Relaxed point defects in Zr4O5N2 (I4cm)

Each is one defect in a periodic cell, named by the atoms that it adds and removes. Nearby atoms may have rearranged, and its site needn't be the most stable one. Unless it was free, the lattice is the bulk crystal's, which may come from another functional.

Zr in place of one O atom (N16O39Zr33, charge +2), loosely relaxed in r2SCAN:
88
Lattice="0 0 10.0893 10.2102 0 0 0 10.2102 0" pbc="T T T"
Zr 5.122 5.115 0.03
Zr 10.18 10.16 0.02
Zr 2.337 7.435 0.245
Zr 7.416 7.845 0.249
Zr 2.828 2.372 0.261
Zr 7.828 2.751 0.259
Zr 10.199 5.129 0.333
Zr 5.12 10.188 0.397
N 1.405 3.729 1.034
N 8.797 6.477 1.145
O 1.438 1.061 1.219
N 6.49 1.384 1.168
O 9.146 1.353 1.232
N 3.687 8.827 1.166
O 4.049 3.701 1.284
O 6.494 4.046 1.299
O 3.716 6.174 1.272
O 6.159 6.495 1.309
O 1.036 8.821 1.29
O 8.785 9.122 1.279
O 8.967 3.83 1.811
O 1.231 6.345 1.801
O 6.324 8.95 1.823
O 3.862 1.258 1.885
Zr 0.318 2.498 2.374
Zr 7.681 0.273 2.527
Zr 5.433 2.61 2.541
Zr 2.567 4.838 2.516
Zr 4.776 7.597 2.544
Zr 9.893 7.669 2.494
Zr 7.604 5.376 2.551
Zr 2.489 9.922 2.556
O 8.93 1.428 3.794
O 4.043 3.744 3.812
O 1.203 8.556 3.842
O 8.617 8.922 3.814
O 6.71 3.872 3.869
N 1.166 3.955 3.89
O 3.54 6.363 3.854
O 6.283 6.612 3.862
O 1.446 1.149 3.989
N 6.171 1.123 3.964
N 9.074 6.219 3.955
N 3.959 9.11 3.966
Zr 10.115 9.926 4.924
Zr 0.019 2.487 5.145
Zr 2.711 2.871 5.136
Zr 5.146 5.189 5.065
Zr 7.371 2.355 5.297
Zr 7.83 7.429 5.29
Zr 2.766 7.883 5.278
Zr 10.202 5.252 5.422
Zr 5.093 10.204 5.395
N 8.814 3.742 6.211
N 1.431 6.53 6.249
N 6.482 8.832 6.185
N 3.618 1.362 6.258
O 6.154 3.732 6.339
O 4.066 6.525 6.315
O 9.094 8.745 6.338
O 1.356 9.336 6.337
O 9.09 1.059 6.385
O 3.79 4.101 6.374
O 6.514 6.186 6.358
O 1.292 3.56 6.703
O 6.38 1.252 6.861
O 8.976 6.35 6.887
O 3.868 8.923 6.897
Zr 4.822 2.638 7.622
Zr 7.606 4.811 7.577
Zr 2.648 5.418 7.611
Zr 5.426 7.603 7.599
Zr 0.312 7.739 7.612
Zr 7.728 9.931 7.586
Zr 2.666 0.176 7.741
Zr 9.872 2.56 7.848
O 1.162 1.38 8.722
O 8.557 1.218 8.929
O 6.275 3.574 8.915
O 3.565 3.886 8.894
O 6.614 6.302 8.919
O 3.896 6.615 8.879
O 9.059 8.723 8.897
O 1.588 8.922 8.913
N 4.031 1.126 9.045
N 9.019 4.029 9.045
N 1.127 6.205 8.989
N 6.256 9.091 9.003

Zr in place of one O atom (N16O39Zr33, charge +4, atomic moments summing to 1.6 μB), loosely relaxed in r2SCAN:
88
Lattice="0 0 10.0893 10.2102 0 0 0 10.2102 0" pbc="T T T"
Zr 5.121 5.128 0.033
Zr 10.194 10.137 0.033
Zr 7.8 2.761 0.246
Zr 7.433 7.86 0.242
Zr 2.809 2.353 0.252
Zr 10.193 5.145 0.325
Zr 2.344 7.444 0.254
Zr 5.131 10.186 0.386
N 1.391 3.735 1.032
N 8.799 6.486 1.141
O 9.13 1.348 1.244
N 6.481 1.392 1.161
N 3.695 8.833 1.167
O 1.425 1.072 1.263
O 4.019 3.712 1.274
O 6.474 4.054 1.296
O 3.718 6.177 1.286
O 6.165 6.51 1.295
O 1.05 8.827 1.306
O 8.79 9.125 1.29
O 8.949 3.847 1.774
O 1.231 6.344 1.796
O 6.332 8.965 1.823
O 3.847 1.259 1.873
Zr 0.289 2.527 2.302
Zr 7.669 0.29 2.522
Zr 5.391 2.616 2.506
Zr 2.574 4.846 2.504
Zr 7.589 5.399 2.525
Zr 4.791 7.607 2.546
Zr 9.897 7.675 2.487
Zr 2.513 9.912 2.551
O 8.839 1.573 3.823
O 3.995 3.723 3.81
O 8.671 8.968 3.828
N 6.144 1.139 3.947
N 1.111 3.925 3.888
O 6.625 3.915 3.859
N 9.069 6.239 3.948
O 3.552 6.339 3.864
O 6.285 6.632 3.853
O 1.223 8.528 3.851
O 1.381 1.102 4.042
N 3.963 9.097 3.972
Zr 5.106 5.217 5.048
Zr 10.183 9.829 4.97
Zr 10.201 2.478 5.125
Zr 2.719 2.827 5.147
Zr 7.235 2.443 5.223
Zr 7.807 7.432 5.283
Zr 2.782 7.861 5.29
Zr 10.185 5.289 5.391
Zr 5.101 10.19 5.396
N 8.799 3.691 6.179
N 1.431 6.482 6.241
N 6.499 8.845 6.189
N 3.64 1.351 6.26
O 6.117 3.773 6.348
O 6.51 6.195 6.345
O 4.067 6.528 6.342
O 9.098 8.714 6.346
O 3.741 4.095 6.36
O 1.39 9.238 6.354
O 9.388 0.997 6.451
O 1.274 3.391 6.682
O 6.437 1.282 6.816
O 8.98 6.314 6.875
O 3.891 8.933 6.907
Zr 4.814 2.641 7.631
Zr 7.586 4.816 7.578
Zr 2.691 5.438 7.646
Zr 5.444 7.616 7.604
Zr 0.316 7.705 7.631
Zr 7.747 9.935 7.588
Zr 2.675 0.166 7.752
Zr 9.909 2.547 7.905
O 1.192 1.408 8.802
O 8.568 1.24 8.916
O 6.283 3.573 8.909
O 3.572 3.894 8.889
O 6.625 6.299 8.909
O 3.907 6.635 8.894
O 9.069 8.721 8.903
O 1.578 8.934 8.927
N 4.032 1.128 9.038
N 9.03 4.023 9.025
N 1.142 6.204 8.991
N 6.283 9.11 8.991

Zr in place of one O atom (N16O39Zr33, charge +6), relaxed in r2SCAN:
88
Lattice="0 0 10.0893 10.2102 0 0 0 10.2102 0" pbc="T T T"
Zr 2.331 7.61 0.126
Zr 2.765 2.393 0.158
Zr 7.9 2.716 0.212
Zr 7.485 7.845 0.161
Zr 5.13 10.205 0.291
N 6.518 1.379 1.086
O 1.449 1.042 1.215
O 9.185 1.39 1.24
N 1.31 3.782 1.168
O 4.069 3.932 1.236
O 6.54 4.009 1.192
N 8.936 6.405 1.185
O 5.942 6.459 1.238
N 3.779 8.713 1.172
O 8.829 9.178 1.212
O 1.081 8.86 1.256
O 3.873 1.303 1.736
O 6.443 8.965 1.772
O 1.523 6.393 1.859
O 8.896 3.779 2.031
Zr 7.719 0.319 2.509
Zr 0.366 2.257 2.488
Zr 5.422 2.561 2.495
Zr 7.328 5.427 2.456
Zr 9.907 8.005 2.512
Zr 2.557 9.926 2.516
Zr 2.853 4.711 2.618
Zr 0.017 5.149 2.674
Zr 4.985 7.824 2.677
O 3.84 6.218 3.604
O 1.614 1.229 3.82
O 9.096 1.47 3.819
O 3.892 3.431 3.833
O 6.548 4.001 3.785
O 6.477 6.76 3.814
O 1.199 8.759 3.823
O 8.666 9.017 3.816
N 6.267 1.159 3.904
N 1.161 4.06 3.976
N 9.234 6.243 4.012
N 3.996 9.139 3.972
Zr 0.027 0.03 5.064
Zr 5.165 5.091 5.077
Zr 7.503 2.337 5.249
Zr 2.396 2.732 5.3
Zr 7.899 7.471 5.296
Zr 2.769 7.942 5.315
Zr 5.158 0.035 5.411
Zr 0.068 5.12 5.669
N 3.743 1.399 6.183
N 8.852 3.694 6.181
N 1.471 6.545 6.208
N 6.523 8.812 6.187
O 8.829 1.064 6.298
O 1.089 1.402 6.299
O 6.216 3.685 6.27
O 3.767 4.064 6.279
O 6.529 6.162 6.288
O 4.072 6.539 6.282
O 9.184 8.838 6.293
O 1.438 9.177 6.32
O 6.388 1.239 6.83
O 1.305 3.873 6.901
O 9.011 6.355 6.885
O 3.894 8.983 6.881
Zr 9.931 2.44 7.546
Zr 4.853 2.582 7.537
Zr 7.611 4.785 7.507
Zr 0.331 7.782 7.531
Zr 2.55 0.329 7.574
Zr 2.722 5.428 7.556
Zr 5.437 7.634 7.558
Zr 7.739 9.914 7.563
O 6.354 3.57 8.828
O 3.651 3.891 8.842
O 8.723 1.178 8.869
O 1.229 1.559 8.873
N 9.077 3.932 8.924
N 1.213 6.297 8.902
O 6.708 6.286 8.863
O 9.045 8.665 8.873
O 1.56 9.036 8.887
N 3.998 1.141 8.987
O 3.947 6.566 9.043
N 6.273 9.058 8.991
Zr 5.259 5.009 9.889
Zr 0.006 0.029 10.016
Zr 0.064 5.107 10.01

Zr in place of one O atom (N16O39Zr33, charge -2), loosely relaxed in r2SCAN:
88
Lattice="0 0 10.0893 10.2102 0 0 0 10.2102 0" pbc="T T T"
Zr 5.103 5.109 0.017
Zr 2.306 7.429 0.221
Zr 7.4 7.861 0.244
Zr 2.775 2.377 0.269
Zr 7.814 2.796 0.291
Zr 10.189 5.129 0.376
Zr 5.109 10.184 0.396
N 1.362 3.716 1.107
N 8.796 6.53 1.147
N 6.511 1.387 1.159
O 9.166 1.446 1.218
O 4.031 3.706 1.248
O 1.015 8.817 1.197
N 3.646 8.834 1.182
O 8.726 9.187 1.169
O 1.432 1.093 1.28
O 6.47 4.073 1.312
O 3.707 6.181 1.256
O 6.143 6.511 1.289
O 1.229 6.374 1.77
O 6.311 8.962 1.81
O 3.856 1.252 1.908
O 8.958 3.857 1.857
Zr 7.78 0.298 2.524
Zr 2.565 4.853 2.462
Zr 4.77 7.629 2.537
Zr 9.869 7.841 2.509
Zr 0.281 2.421 2.568
Zr 5.439 2.578 2.552
Zr 7.635 5.415 2.557
Zr 2.414 9.901 2.557
O 4.11 3.763 3.754
O 3.545 6.347 3.829
O 1.261 8.434 3.815
O 8.35 8.884 3.807
N 6.215 1.149 3.946
O 8.931 1.595 3.863
O 6.769 3.881 3.872
N 1.109 4.053 3.86
O 6.261 6.595 3.855
N 3.965 9.102 3.948
N 9.079 6.208 3.966
O 1.483 1.202 4.172
Zr 10.14 9.965 4.7
Zr 2.532 2.998 5.03
Zr 5.14 5.157 5.043
Zr 7.478 2.367 5.248
Zr 7.851 7.412 5.283
Zr 2.777 7.835 5.252
Zr 5.1 0.028 5.367
Zr 10.189 5.067 5.376
N 3.656 1.326 6.241
N 8.748 3.768 6.235
N 1.389 6.429 6.175
N 6.518 8.848 6.192
O 9.144 8.759 6.23
O 6.122 3.738 6.319
O 3.716 4.099 6.306
O 4.063 6.481 6.315
O 1.431 9.187 6.267
O 9.183 1.082 6.397
O 6.497 6.197 6.353
Zr 1.373 1.201 6.54
O 6.455 1.287 6.794
O 1.241 3.559 6.758
O 3.957 8.86 6.762
O 8.953 6.357 6.899
Zr 0.296 7.709 7.516
Zr 7.783 9.939 7.516
Zr 4.731 2.623 7.552
Zr 7.515 4.831 7.6
Zr 2.63 5.417 7.603
Zr 5.445 7.645 7.585
Zr 9.72 2.659 7.739
Zr 2.959 10.107 8.055
O 1.141 1.421 8.838
O 9.082 8.774 8.819
O 8.524 1.279 8.916
O 6.218 3.623 8.9
O 3.503 3.926 8.863
O 6.611 6.318 8.917
O 3.894 6.618 8.864
O 1.52 8.857 8.893
N 1.115 6.177 8.976
N 6.283 9.108 8.981
N 4.145 1.272 9.13
N 8.944 4.109 9.088
Zr 10.183 0.028 10.07

Zr in place of one O atom (N16O39Zr33, charge -4), loosely relaxed in r2SCAN:
88
Lattice="0 0 10.0893 10.2102 0 0 0 10.2102 0" pbc="T T T"
Zr 7.926 2.728 0.172
Zr 2.317 7.491 0.245
Zr 7.424 7.841 0.24
Zr 3.24 2.334 0.358
Zr 5.176 10.14 0.357
Zr 10.194 5.205 0.496
O 1.439 1.273 0.775
N 1.5 3.788 1.13
N 3.738 8.807 1.124
N 6.492 1.39 1.168
O 6.63 4.039 1.25
N 8.771 6.525 1.208
O 8.775 9.137 1.23
O 9.141 1.362 1.282
O 3.672 6.19 1.26
O 6.145 6.466 1.307
O 1.065 8.922 1.3
O 4.216 3.831 1.436
O 9.036 3.883 1.865
O 1.225 6.419 1.857
O 6.361 8.916 1.861
O 3.883 1.205 2.078
Zr 0.342 2.486 2.418
Zr 7.745 0.304 2.53
Zr 4.779 7.571 2.53
Zr 9.891 7.797 2.52
Zr 2.54 9.891 2.546
Zr 5.487 2.573 2.601
Zr 2.615 4.803 2.584
Zr 7.608 5.392 2.569
O 1.444 1.117 3.646
O 9.031 1.534 3.788
O 3.584 6.286 3.848
O 8.681 9.02 3.813
O 3.921 3.572 3.926
O 6.614 3.91 3.851
N 9.104 6.227 3.947
O 6.282 6.584 3.868
O 1.185 8.634 3.86
N 3.955 9.047 3.919
N 6.226 1.072 3.954
N 1.146 3.953 3.957
Zr 10.19 10.164 5.001
Zr 5.095 5.058 5.074
Zr 7.39 2.323 5.307
Zr 7.87 7.336 5.318
Zr 2.775 7.87 5.306
Zr 2.33 2.788 5.375
Zr 0 5.081 5.392
Zr 5.124 10.177 5.425
N 8.796 3.723 5.997
O 8.59 0.819 6.105
N 3.667 1.326 6.091
O 0.921 1.456 6.157
N 1.413 6.511 6.199
N 6.515 8.738 6.164
O 9.2 8.672 6.237
O 6.087 3.641 6.323
O 4.08 6.489 6.298
O 1.43 9.179 6.273
O 3.665 4.063 6.39
O 6.519 6.078 6.355
O 3.881 8.913 6.831
O 6.248 1.163 6.876
O 8.981 6.292 6.88
O 1.216 3.857 7.007
Zr 9.562 2.221 7.429
Zr 2.362 0.362 7.581
Zr 4.719 2.516 7.57
Zr 7.66 4.679 7.591
Zr 2.632 5.501 7.593
Zr 5.433 7.573 7.568
Zr 0.32 7.774 7.579
Zr 7.781 9.779 7.583
O 8.291 1.095 8.914
O 6.217 3.554 8.919
O 6.661 6.243 8.914
O 3.944 6.657 8.892
O 8.952 8.461 8.882
O 1.617 8.994 8.905
N 4.094 1.016 9.012
O 3.537 3.941 8.966
N 9.189 3.967 8.999
N 1.148 6.199 9.033
N 6.206 9.003 9
Zr 1.184 3.092 9.108
Zr 10.146 0.066 9.888
Zr 5.18 5.117 10.085

Zr in place of one O atom (N16O39Zr33, charge +3, atomic moments summing to 0.8 μB), loosely relaxed in r2SCAN:
88
Lattice="0 0 10.0893 10.2102 0 0 0 10.2102 0" pbc="T T T"
Zr 5.124 5.126 0.029
Zr 10.182 10.145 0.027
Zr 2.822 2.361 0.249
Zr 2.34 7.441 0.247
Zr 7.428 7.854 0.247
Zr 7.818 2.754 0.263
Zr 10.196 5.141 0.329
Zr 5.127 10.185 0.391
N 1.4 3.734 1.029
N 8.8 6.483 1.145
O 1.436 1.063 1.224
N 6.49 1.387 1.167
N 3.692 8.83 1.163
O 9.145 1.344 1.264
O 4.034 3.708 1.278
O 6.486 4.05 1.299
O 3.718 6.177 1.275
O 6.164 6.503 1.302
O 1.042 8.821 1.297
O 8.787 9.123 1.288
O 8.965 3.838 1.791
O 1.232 6.343 1.798
O 6.328 8.959 1.825
O 3.858 1.26 1.871
Zr 0.325 2.512 2.33
Zr 7.676 0.281 2.534
Zr 5.411 2.613 2.515
Zr 2.572 4.845 2.504
Zr 7.602 5.388 2.539
Zr 4.784 7.605 2.542
Zr 9.898 7.673 2.501
Zr 2.496 9.915 2.554
O 8.872 1.517 3.834
O 4.025 3.74 3.81
O 1.216 8.546 3.843
O 8.645 8.95 3.823
N 1.144 3.928 3.881
O 6.665 3.89 3.865
O 3.548 6.35 3.857
O 6.285 6.623 3.856
O 1.423 1.136 3.974
N 6.155 1.13 3.958
N 9.071 6.22 3.953
N 3.961 9.104 3.967
Zr 10.143 9.912 4.955
Zr 0.019 2.468 5.144
Zr 2.733 2.855 5.134
Zr 5.122 5.222 5.053
Zr 7.271 2.412 5.26
Zr 7.831 7.428 5.289
Zr 2.761 7.877 5.282
Zr 10.194 5.24 5.408
Zr 5.094 10.188 5.398
N 8.797 3.692 6.193
N 1.431 6.504 6.244
N 6.492 8.839 6.189
N 3.624 1.358 6.254
O 6.128 3.761 6.344
O 6.515 6.193 6.35
O 4.066 6.53 6.327
O 9.094 8.726 6.348
O 1.372 9.295 6.34
O 9.24 1.02 6.449
O 3.762 4.1 6.365
O 1.275 3.498 6.693
O 6.403 1.27 6.839
O 8.981 6.321 6.884
O 3.879 8.93 6.9
Zr 4.814 2.64 7.633
Zr 7.594 4.811 7.577
Zr 2.664 5.43 7.625
Zr 5.435 7.61 7.601
Zr 0.311 7.719 7.613
Zr 7.74 9.93 7.587
Zr 2.665 0.169 7.745
Zr 9.878 2.547 7.879
O 1.179 1.397 8.754
O 8.567 1.22 8.948
O 6.279 3.569 8.914
O 3.569 3.89 8.89
O 6.618 6.296 8.914
O 3.899 6.626 8.884
O 9.06 8.718 8.902
O 1.579 8.929 8.918
N 4.033 1.126 9.038
N 9.024 4.022 9.032
N 1.132 6.205 8.99
N 6.268 9.098 8.999

Zr in place of one O atom (N16O39Zr33, charge +1, atomic moments summing to 0.6 μB), loosely relaxed in r2SCAN:
88
Lattice="0 0 10.0893 10.2102 0 0 0 10.2102 0" pbc="T T T"
Zr 5.113 5.114 0.025
Zr 10.188 10.155 0.026
Zr 2.34 7.441 0.238
Zr 2.824 2.361 0.26
Zr 7.838 2.754 0.255
Zr 10.202 5.122 0.336
Zr 7.416 7.847 0.25
Zr 5.109 10.192 0.379
N 1.41 3.728 1.04
N 8.8 6.48 1.146
O 1.439 1.053 1.226
N 6.492 1.382 1.159
O 9.15 1.358 1.225
N 3.69 8.825 1.16
O 4.051 3.701 1.294
O 6.497 4.044 1.293
O 3.714 6.175 1.268
O 6.161 6.491 1.311
O 1.037 8.816 1.289
O 8.788 9.122 1.289
O 8.969 3.835 1.811
O 1.236 6.347 1.806
O 6.326 8.948 1.822
O 3.866 1.253 1.873
Zr 0.32 2.494 2.385
Zr 7.689 0.278 2.53
Zr 5.432 2.607 2.542
Zr 2.567 4.827 2.528
Zr 4.777 7.598 2.539
Zr 9.895 7.672 2.506
Zr 7.606 5.379 2.552
Zr 2.484 9.921 2.559
O 8.932 1.448 3.778
O 4.039 3.708 3.833
O 1.217 8.558 3.836
O 8.633 8.936 3.832
O 1.441 1.154 3.922
O 6.706 3.878 3.864
N 1.174 3.959 3.893
O 3.554 6.346 3.852
O 6.287 6.613 3.866
N 6.179 1.117 3.96
N 9.074 6.22 3.956
N 3.966 9.101 3.961
Zr 10.155 9.947 4.963
Zr 0.021 2.481 5.149
Zr 5.152 5.172 5.064
Zr 2.678 2.866 5.187
Zr 7.378 2.34 5.305
Zr 7.839 7.432 5.294
Zr 2.781 7.872 5.281
Zr 10.208 5.24 5.433
Zr 5.1 10.2 5.396
N 3.686 1.376 6.233
N 8.809 3.74 6.208
N 1.43 6.535 6.245
N 6.484 8.823 6.187
O 8.974 1.069 6.345
O 6.157 3.723 6.337
O 4.068 6.519 6.314
O 1.368 9.254 6.33
O 3.795 4.097 6.388
O 6.517 6.181 6.358
O 9.101 8.753 6.357
O 1.268 3.703 6.724
O 6.369 1.24 6.877
O 8.978 6.35 6.888
O 3.857 8.944 6.889
Zr 2.581 0.252 7.65
Zr 4.834 2.622 7.631
Zr 7.617 4.8 7.574
Zr 2.624 5.405 7.598
Zr 5.413 7.607 7.598
Zr 0.315 7.733 7.619
Zr 7.725 9.926 7.583
Zr 9.885 2.519 7.823
O 1.167 1.421 8.797
O 8.57 1.2 8.922
O 6.288 3.568 8.913
O 3.574 3.892 8.906
O 6.607 6.3 8.92
O 3.891 6.62 8.878
O 9.049 8.708 8.908
O 1.571 8.954 8.906
N 4.006 1.121 9.026
N 9.038 4.018 9.042
N 1.124 6.214 8.994
N 6.247 9.086 9.005

Zr in place of one O atom (N16O39Zr33, charge +5, atomic moments summing to 0.8 μB), loosely relaxed in r2SCAN:
88
Lattice="0 0 10.0893 10.2102 0 0 0 10.2102 0" pbc="T T T"
Zr 2.324 7.603 0.13
Zr 2.766 2.398 0.167
Zr 7.91 2.723 0.224
Zr 7.482 7.84 0.17
Zr 5.129 -0.001 0.3
N 6.52 1.384 1.088
O 1.456 1.036 1.214
O 9.193 1.383 1.246
N 1.305 3.773 1.168
O 4.068 3.92 1.239
O 6.547 4.022 1.203
N 8.927 6.41 1.183
O 5.951 6.468 1.242
N 3.776 8.716 1.172
O 8.817 9.174 1.213
O 1.069 8.854 1.263
O 3.876 1.302 1.748
O 1.563 6.395 1.81
O 6.437 8.969 1.791
O 8.884 3.751 2.029
Zr 7.72 0.325 2.511
Zr 0.379 2.256 2.497
Zr 5.428 2.576 2.5
Zr 7.354 5.446 2.476
Zr 9.883 7.993 2.531
Zr 2.55 9.918 2.515
Zr 2.827 4.696 2.627
Zr 0.025 5.134 2.598
Zr 4.972 7.817 2.678
O 3.821 6.217 3.617
O 1.616 1.206 3.828
O 9.099 1.48 3.825
O 6.571 4 3.794
O 6.435 6.745 3.838
O 1.194 8.746 3.826
O 8.664 9.046 3.827
N 6.268 1.161 3.908
O 3.934 3.438 3.852
N 1.188 4.03 3.975
N 9.2 6.28 3.988
N 3.995 9.14 3.973
Zr 0.027 0.032 5.066
Zr 5.166 5.094 5.066
Zr 7.502 2.34 5.252
Zr 2.395 2.745 5.294
Zr 7.91 7.458 5.287
Zr 2.77 7.938 5.315
Zr 5.158 0.034 5.415
Zr 0.062 5.119 5.584
N 3.746 1.397 6.189
N 8.857 3.699 6.162
N 1.464 6.538 6.172
N 6.522 8.814 6.19
O 8.831 1.066 6.302
O 1.092 1.408 6.299
O 6.216 3.686 6.276
O 3.765 4.064 6.281
O 6.532 6.162 6.294
O 4.073 6.539 6.286
O 9.183 8.836 6.291
O 1.44 9.178 6.32
O 6.389 1.24 6.835
O 1.298 3.882 6.916
O 9.016 6.35 6.893
O 3.893 8.981 6.887
Zr 9.936 2.455 7.546
Zr 4.85 2.587 7.538
Zr 7.623 4.788 7.506
Zr 2.706 5.426 7.548
Zr 0.331 7.768 7.522
Zr 2.548 0.333 7.577
Zr 5.44 7.632 7.559
Zr 7.741 9.911 7.564
O 6.348 3.574 8.834
O 3.648 3.892 8.843
O 8.727 1.173 8.873
O 1.228 1.562 8.874
N 9.062 3.921 8.92
N 1.231 6.316 8.877
O 6.71 6.286 8.866
O 9.044 8.661 8.871
O 1.549 9.046 8.889
N 3.997 1.141 8.993
O 3.955 6.563 9.048
N 6.272 9.06 8.997
Zr 5.26 5.009 9.896
Zr 0.004 0.022 10.016
Zr 0.066 5.121 9.991

Zr in place of one O atom (N16O39Zr33, charge -1, atomic moments summing to 0.8 μB), loosely relaxed in r2SCAN:
88
Lattice="0 0 10.0893 10.2102 0 0 0 10.2102 0" pbc="T T T"
Zr 5.109 5.114 0.022
Zr 2.312 7.428 0.217
Zr 7.4 7.859 0.237
Zr 2.78 2.383 0.27
Zr 7.809 2.79 0.294
Zr 10.191 5.13 0.38
Zr 5.117 10.184 0.403
N 1.362 3.715 1.122
N 8.797 6.523 1.143
N 6.509 1.393 1.169
O 9.165 1.443 1.216
O 4.031 3.715 1.25
O 1.015 8.814 1.186
N 3.647 8.84 1.171
O 8.725 9.182 1.163
O 1.429 1.098 1.276
O 6.469 4.07 1.317
O 3.711 6.187 1.257
O 6.146 6.511 1.286
O 1.228 6.369 1.771
O 6.311 8.963 1.81
O 3.848 1.261 1.91
O 8.958 3.854 1.858
Zr 7.778 0.296 2.524
Zr 2.566 4.86 2.451
Zr 4.772 7.637 2.534
Zr 9.871 7.834 2.494
Zr 0.277 2.415 2.568
Zr 5.431 2.576 2.557
Zr 7.629 5.409 2.551
Zr 2.405 9.902 2.554
O 4.077 3.756 3.754
O 3.548 6.349 3.828
O 6.264 6.598 3.848
O 1.251 8.425 3.808
O 8.359 8.876 3.795
O 8.932 1.595 3.862
O 6.751 3.88 3.876
N 1.141 4.026 3.878
N 6.214 1.144 3.96
N 9.081 6.201 3.966
N 3.959 9.11 3.952
O 1.484 1.182 4.162
Zr 10.123 9.954 4.686
Zr 5.143 5.166 5.039
Zr 2.551 3.003 5.055
Zr 2.771 7.83 5.246
Zr 7.481 2.368 5.254
Zr 7.844 7.417 5.274
Zr 5.089 0.033 5.372
Zr 10.18 5.08 5.362
N 8.768 3.762 6.249
N 1.388 6.417 6.173
O 9.137 8.757 6.227
N 6.51 8.859 6.181
N 3.611 1.351 6.291
O 6.14 3.748 6.324
O 3.737 4.102 6.315
O 6.494 6.206 6.346
O 4.06 6.487 6.314
O 1.414 9.193 6.255
O 9.17 1.082 6.402
Zr 1.343 1.186 6.511
O 6.439 1.294 6.804
O 1.263 3.515 6.766
O 3.948 8.866 6.764
O 8.955 6.352 6.891
Zr 0.294 7.703 7.513
Zr 7.782 9.944 7.514
Zr 4.762 2.63 7.568
Zr 7.519 4.847 7.594
Zr 2.639 5.421 7.611
Zr 5.442 7.65 7.581
Zr 9.731 2.674 7.773
Zr 2.967 10.109 8.06
O 1.158 1.415 8.814
O 9.087 8.777 8.813
O 8.534 1.286 8.916
O 6.227 3.63 8.907
O 3.511 3.921 8.865
O 6.611 6.323 8.911
O 3.896 6.622 8.863
O 1.537 8.853 8.884
N 1.116 6.17 8.975
N 6.283 9.111 8.979
N 4.142 1.272 9.137
N 8.947 4.104 9.082
Zr 10.178 0.022 10.074

Zr in place of one N atom (N15O40Zr33, charge +1), loosely relaxed in r2SCAN:
88
Lattice="0 0 10.0893 10.2102 0 0 0 10.2102 0" pbc="T T T"
Zr 10.191 0.019 0.02
Zr 5.124 5.087 0.02
Zr 2.77 2.322 0.238
Zr 7.875 2.77 0.243
Zr 2.355 7.462 0.244
Zr 7.428 7.875 0.237
Zr 5.107 0.002 0.359
Zr 10.157 5.051 0.651
N 3.692 8.797 1.134
N 6.485 1.38 1.158
N 1.418 3.663 1.188
N 8.769 6.524 1.187
O 1.413 1.043 1.282
O 9.164 1.387 1.289
O 4.053 3.679 1.264
O 6.492 4.059 1.288
O 3.713 6.144 1.255
O 6.149 6.519 1.283
O 1.04 8.818 1.256
O 8.784 9.159 1.264
O 3.864 1.229 1.824
O 1.248 6.354 1.797
O 6.333 8.969 1.824
O 8.935 3.83 1.946
Zr 7.703 0.31 2.536
Zr 0.336 2.442 2.549
Zr 5.415 2.598 2.536
Zr 2.673 4.771 2.517
Zr 7.546 5.441 2.548
Zr 4.787 7.597 2.538
Zr 9.876 7.778 2.517
Zr 2.492 9.893 2.538
O 3.94 3.567 3.825
O 3.564 6.278 3.822
O 1.173 8.669 3.822
O 8.673 9.046 3.825
O 1.548 1.176 3.853
O 9.045 1.546 3.855
N 1.195 3.939 3.918
O 6.65 3.94 3.855
N 9.044 6.3 3.918
O 6.281 6.654 3.853
N 6.269 1.165 3.986
N 3.965 9.07 3.953
Zr 10.208 0.034 5.006
Zr 5.139 5.103 5.005
Zr 0.036 5.142 5.109
Zr 7.493 2.388 5.275
Zr 2.369 2.746 5.306
Zr 7.851 7.474 5.306
Zr 2.725 7.83 5.278
Zr 5.102 10.208 5.371
N 3.727 1.378 6.182
O 4.085 6.539 6.246
N 6.483 8.832 6.182
O 1.433 9.191 6.246
O 8.799 1.112 6.311
O 1.061 1.374 6.317
O 6.217 3.694 6.311
N 8.962 3.857 6.29
O 3.808 4.015 6.266
O 6.479 6.166 6.317
N 1.343 6.449 6.29
O 9.12 8.914 6.267
O 6.359 1.254 6.877
O 3.856 8.961 6.868
O 1.427 3.742 6.981
O 8.848 6.533 6.98
Zr 2.87 5.373 7.539
Zr 0.268 7.975 7.538
Zr 2.531 0.29 7.571
Zr 9.921 2.389 7.596
Zr 4.845 2.577 7.582
Zr 7.493 4.816 7.596
Zr 5.395 7.636 7.571
Zr 7.683 9.95 7.582
Zr 0.083 5.187 7.851
O 8.654 1.194 8.914
O 1.192 1.464 8.907
O 6.3 3.547 8.915
O 3.666 3.923 8.889
O 6.57 6.298 8.908
O 3.844 6.685 8.874
O 9.028 8.771 8.889
O 1.58 8.949 8.874
N 3.987 1.125 8.991
N 6.23 9.092 8.991
N 9.083 3.977 9.134
